Relaxed structures: SrAgIn2Sn

Superlattices of SrAgIn2Sn and SrLiIn2Sn were built with (110) interfaces. Each has n planes of Ag and then n of Li, and n was varied. Each stands free: its atoms and lattice relaxed, so the two kinds of layer share one in-plane lattice. The two pure crystals are given unstrained, in the same structure.

SrAgIn2Sn (I4mm), relaxed in r2SCAN:
{"group": "I4mm", "cell": {"a": 4.655, "c": 12.481}, "sites": [["Ag", "2a", 0, 0, 0.6105], ["In", "4b", 0, 0.5, 0.2382], ["Sn", "2a", 0, 0, 0.393], ["Sr", "2a", 0, 0, 0]]}

SrAgIn2Sn (I4mm), relaxed in r2SCAN+SOC:
{"group": "I4mm", "cell": {"a": 4.655, "c": 12.466}, "sites": [["Ag", "2a", 0, 0, 0.6107], ["In", "4b", 0, 0.5, 0.2382], ["Sn", "2a", 0, 0, 0.3929], ["Sr", "2a", 0, 0, 0.9999]]}

SrAgIn2Sn (I4mm), relaxed in HSE06:
{"group": "I4mm", "cell": {"a": 4.661, "c": 12.562}, "sites": [["Ag", "2a", 0, 0, 0.6093], ["In", "4b", 0, 0.5, 0.2392], ["Sn", "2a", 0, 0, 0.3924], ["Sr", "2a", 0, 0, 0.9998]]}

Sr2LiAgIn4Sn2 (Amm2), 1 + 1 superlattice, relaxed in PBEsol:
{"group": "Amm2", "cell": {"a": 6.5, "b": 6.465, "c": 12.376}, "sites": [["Ag", "2b", 0.5, 0, 0.1108], ["In", "8f", 0.2451, 0.2478, 0.738], ["Li", "2a", 0, 0, 0.6102], ["Sn", "2a", 0, 0, 0.3972], ["Sn", "2b", 0.5, 0, 0.8933], ["Sr", "2a", 0, 0, 0.9997], ["Sr", "2b", 0.5, 0, 0.4965]]}

Sr2LiAgIn4Sn2 (Amm2), 1 + 1 superlattice, relaxed in r2SCAN+SOC:
{"group": "Amm2", "cell": {"a": 6.574, "b": 6.54, "c": 12.479}, "sites": [["Ag", "2b", 0.5, 0, 0.1109], ["In", "8f", 0.2454, 0.2482, 0.7383], ["Li", "2a", 0, 0, 0.6103], ["Sn", "2a", 0, 0, 0.3958], ["Sn", "2b", 0.5, 0, 0.8923], ["Sr", "2a", 0, 0, 0.0003], ["Sr", "2b", 0.5, 0, 0.4971]]}

Sr2LiAgIn4Sn2 (Amm2), 1 + 1 superlattice, relaxed in HSE06:
{"group": "Amm2", "cell": {"a": 6.584, "b": 6.549, "c": 12.55}, "sites": [["Ag", "2b", 0.5, 0, 0.8906], ["In", "8f", 0.2452, 0.2483, 0.2609], ["Li", "2a", 0, 0, 0.3905], ["Sn", "2a", 0, 0, 0.6043], ["Sn", "2b", 0.5, 0, 0.1085], ["Sr", "2a", 0, 0, 0.9995], ["Sr", "2b", 0.5, 0, 0.5031]]}

Sr2LiAgIn4Sn2 (Aem2), 2 + 2 superlattice, relaxed in PBEsol:
{"group": "Aem2", "cell": {"a": 12.968, "b": 6.473, "c": 12.402}, "sites": [["Ag", "4c", 0.1277, 0.25, 0.8612], ["In", "4a", 0, 0, 0.4888], ["In", "4b", 0.5, 0, 0.4885], ["In", "8d", 0.2544, 0.0041, 0.4882], ["Li", "4c", 0.3788, 0.25, 0.3599], ["Sn", "4c", 0.1249, 0.25, 0.6437], ["Sn", "4c", 0.3748, 0.25, 0.1472], ["Sr", "4c", 0.1234, 0.25, 0.2496], ["Sr", "4c", 0.3732, 0.25, 0.7444]]}

Sr2LiAgIn4Sn2 (Aem2), 2 + 2 superlattice, relaxed in r2SCAN+SOC:
{"group": "Aem2", "cell": {"a": 13.109, "b": 6.547, "c": 12.506}, "sites": [["Ag", "4c", 0.1275, 0.25, 0.8614], ["In", "4a", 0, 0, 0.489], ["In", "4b", 0.5, 0, 0.4886], ["In", "8d", 0.2541, 0.0041, 0.4884], ["Li", "4c", 0.3785, 0.25, 0.3598], ["Sn", "4c", 0.1248, 0.25, 0.6428], ["Sn", "4c", 0.3748, 0.25, 0.1457], ["Sr", "4c", 0.1234, 0.25, 0.2502], ["Sr", "4c", 0.3732, 0.25, 0.7453]]}

Sr2LiAgIn4Sn2 (Aem2), 2 + 2 superlattice, relaxed in HSE06:
{"group": "Aem2", "cell": {"a": 13.121, "b": 6.555, "c": 12.584}, "sites": [["Ag", "4c", 0.1274, 0.25, 0.86], ["In", "4a", 0, 0, 0.4898], ["In", "4b", 0.5, 0, 0.4893], ["In", "8d", 0.2541, 0.004, 0.4893], ["Li", "4c", 0.3782, 0.25, 0.3589], ["Sn", "4c", 0.1248, 0.25, 0.6423], ["Sn", "4c", 0.3749, 0.25, 0.1456], ["Sr", "4c", 0.1237, 0.25, 0.2498], ["Sr", "4c", 0.3736, 0.25, 0.7456]]}

SrLiIn2Sn (I4mm), relaxed in PBEsol:
{"group": "I4mm", "cell": {"a": 4.558, "c": 12.397}, "sites": [["In", "4b", 0, 0.5, 0.238], ["Li", "2a", 0, 0, 0.6107], ["Sn", "2a", 0, 0, 0.3967], ["Sr", "2a", 0, 0, 0.9966]]}

SrLiIn2Sn (I4mm), relaxed in r2SCAN+SOC:
{"group": "I4mm", "cell": {"a": 4.613, "c": 12.509}, "sites": [["In", "4b", 0, 0.5, 0.2383], ["Li", "2a", 0, 0, 0.6107], ["Sn", "2a", 0, 0, 0.3954], ["Sr", "2a", 0, 0, 0.9971]]}

SrLiIn2Sn (I4mm), relaxed in HSE06:
{"group": "I4mm", "cell": {"a": 4.618, "c": 12.544}, "sites": [["In", "4b", 0, 0.5, 0.2388], ["Li", "2a", 0, 0, 0.6097], ["Sn", "2a", 0, 0, 0.3951], ["Sr", "2a", 0, 0, 0.9975]]}
